Relaxed structures: P63/mmc V2GaC(0001) on P63/mmc Ru(10-11)

7 cells of V2GaC(0001) on 4 of Ru(10-11), with [1-100] along [2-1-1-3]; the film is strained by +3.1% and −0.9% in the plane and −0.8% along its normal. The learned potential PET-MAD placed the film on the substrate, for up to three pairs of terminations. DFT then relaxed up to 6 Å on each side of the interface, with the rest of the substrate held and the rest of the film rigid, and the same atoms of each slab alone.

The interface (14 C, 14 Ga, 48 Ru and 28 V atoms), relaxed in r2SCAN+rVV10:
104
Lattice="1.3496 4.8653 0 -9.4471 4.8653 0 0 0 38.4" pbc="T T F"
Ru -8.099 4.692 7.698
Ru -5.4 4.692 7.698
Ru -2.7 4.692 7.698
Ru -0.001 4.692 7.698
Ru -4.049 2.472 7.982
Ru -1.35 2.472 7.982
Ru -8.098 7.337 7.982
Ru -5.398 7.337 7.982
Ru -0.002 0.918 9.654
Ru -6.75 5.783 9.654
Ru -4.051 5.783 9.654
Ru -1.352 5.783 9.654
Ru -5.399 3.544 9.958
Ru -2.7 3.544 9.958
Ru 0 3.544 9.958
Ru -6.748 8.409 9.958
Ru -1.35 2.057 11.707
Ru -8.098 6.922 11.707
Ru -5.399 6.922 11.707
Ru -2.7 6.922 11.707
Ru -6.748 4.677 12.044
Ru -4.049 4.677 12.044
Ru -1.35 4.677 12.044
Ru -8.098 9.542 12.044
Ru -5.396 3.19 13.745
Ru -2.692 3.179 13.743
Ru 0.002 3.18 13.752
Ru -6.746 8.052 13.75
Ru -1.338 0.929 14.079
Ru -8.087 5.809 14.08
Ru -5.386 5.805 14.079
Ru -2.69 5.792 14.081
Ru -6.74 4.313 15.773
Ru -4.053 4.31 15.799
Ru -1.334 4.316 15.794
Ru -8.074 9.193 15.776
Ru -2.709 2.04 16.129
Ru -6.737 6.917 16.149
Ru -4.049 6.906 16.121
Ru 0.01 2.045 16.171
Ru -8.054 5.441 17.885
Ru -5.379 5.43 17.857
Ru -2.714 5.386 17.876
Ru -0.017 5.42 17.884
Ru -4.036 3.115 18.118
Ru -1.393 3.182 18.119
Ru -5.372 8.031 18.113
Ru -8.104 8.099 18.13
V -6.11 4.572 20.116
V -9.013 5.277 20.113
V -1.095 6.073 20.055
V -3.995 6.708 20.063
V -6.862 7.348 20.103
V -0.258 3.263 20.166
V -3.181 3.963 20.162
C -1.975 2.786 21.248
C -4.877 3.458 21.237
C -7.792 4.13 21.222
C 0.116 4.881 21.247
C -2.751 5.586 21.237
C -5.646 6.213 21.228
C -8.543 6.905 21.249
V -0.772 1.619 22.335
V -3.658 2.316 22.325
V -1.524 4.416 22.33
V -4.425 5.088 22.321
V -7.323 5.754 22.322
V -5.199 7.85 22.318
V -8.088 8.547 22.336
Ga -0.293 3.243 24.411
Ga -3.183 3.941 24.408
Ga -6.073 4.619 24.404
Ga -8.966 5.319 24.405
Ga -1.064 6.03 24.41
Ga -3.955 6.716 24.404
Ga -6.847 7.397 24.403
V -0.766 1.608 26.477
V -3.658 2.303 26.477
V -1.537 4.388 26.477
V -4.429 5.083 26.477
V -7.321 5.778 26.477
V -5.2 7.863 26.477
V -8.092 8.558 26.477
C -1.992 2.766 27.564
C -4.884 3.461 27.564
C -7.776 4.156 27.564
C 0.128 4.851 27.564
C -2.764 5.546 27.564
C -5.655 6.241 27.564
C -8.547 6.936 27.564
V -0.325 3.227 28.65
V -3.217 3.922 28.65
V -6.109 4.617 28.65
V -9.001 5.312 28.65
V -1.096 6.007 28.65
V -3.988 6.702 28.65
V -6.88 7.397 28.65
Ga -0.775 1.605 30.718
Ga -3.667 2.3 30.718
Ga -1.547 4.386 30.718
Ga -4.439 5.081 30.718
Ga -7.33 5.776 30.718
Ga -5.21 7.861 30.718
Ga -8.102 8.556 30.718

The strained slab of P63/mmc V2GaC(0001) alone (14 C, 14 Ga and 28 V atoms), relaxed in r2SCAN+rVV10:
56
Lattice="1.3496 4.8653 0 -9.4471 4.8653 0 0 0 24" pbc="T T F"
V -0.317 3.223 6.747
V -3.209 3.918 6.747
V -6.101 4.613 6.747
V -8.993 5.308 6.747
V -1.088 6.003 6.747
V -3.98 6.699 6.747
V -6.872 7.394 6.747
C -1.976 2.761 7.755
C -4.868 3.456 7.755
C -7.76 4.151 7.755
C 0.145 4.846 7.755
C -2.747 5.541 7.755
C -5.639 6.236 7.755
C -8.531 6.931 7.755
V -0.748 1.603 8.874
V -3.64 2.298 8.874
V -1.519 4.383 8.874
V -4.411 5.078 8.874
V -7.303 5.773 8.874
V -5.183 7.858 8.874
V -8.075 8.553 8.874
Ga -0.28 3.232 10.959
Ga -3.172 3.927 10.959
Ga -6.064 4.622 10.959
Ga -8.956 5.317 10.959
Ga -1.051 6.012 10.959
Ga -3.943 6.707 10.959
Ga -6.835 7.402 10.959
V -0.753 1.601 13.02
V -3.645 2.296 13.02
V -1.524 4.381 13.02
V -4.416 5.076 13.02
V -7.308 5.771 13.02
V -5.187 7.856 13.02
V -8.079 8.551 13.02
C -1.979 2.759 14.107
C -4.871 3.454 14.107
C -7.763 4.149 14.107
C 0.142 4.844 14.107
C -2.75 5.539 14.107
C -5.642 6.234 14.107
C -8.534 6.929 14.107
V -0.312 3.22 15.192
V -3.204 3.915 15.192
V -6.096 4.61 15.192
V -8.988 5.305 15.192
V -1.083 6 15.192
V -3.975 6.695 15.192
V -6.867 7.39 15.192
Ga -0.762 1.599 17.26
Ga -3.654 2.293 17.26
Ga -1.533 4.379 17.26
Ga -4.425 5.074 17.26
Ga -7.317 5.769 17.26
Ga -5.196 7.854 17.26
Ga -8.088 8.549 17.26
